Relaxed crystal structures

RhPtZn3Sn2 (P63/mmc), relaxed in r2SCAN:
{"group": "P6_3/mmc", "cell": {"a": 4.285, "c": 15.635}, "sites": [["Rh", "2c", "1/3", "2/3", 0.25], ["Pt", "2a", 0, 0, 0], ["Zn", "2d", "1/3", "2/3", 0.75], ["Zn", "4e", 0, 0, 0.1697], ["Sn", "4f", "1/3", "2/3", 0.0762]]}

TmZnSn2 (P4/nmm), relaxed in r2SCAN:
{"group": "P4/nmm", "origin": 2, "cell": {"a": 4.3, "c": 9.745}, "sites": [["Tm", "2c", 0.25, 0.25, 0.2496], ["Zn", "2a", 0.75, 0.25, 0], ["Sn", "2b", 0.75, 0.25, 0.5], ["Sn", "2c", 0.25, 0.25, 0.8179]]}

SmZnSn (P63/mmc), relaxed in r2SCAN:
{"group": "P6_3/mmc", "cell": {"a": 4.498, "c": 16.429}, "sites": [["Sm", "2a", 0, 0, 0], ["Sm", "2b", 0, 0, 0.25], ["Zn", "4f", "1/3", "2/3", 0.159], ["Sn", "4f", "1/3", "2/3", 0.6157]]}
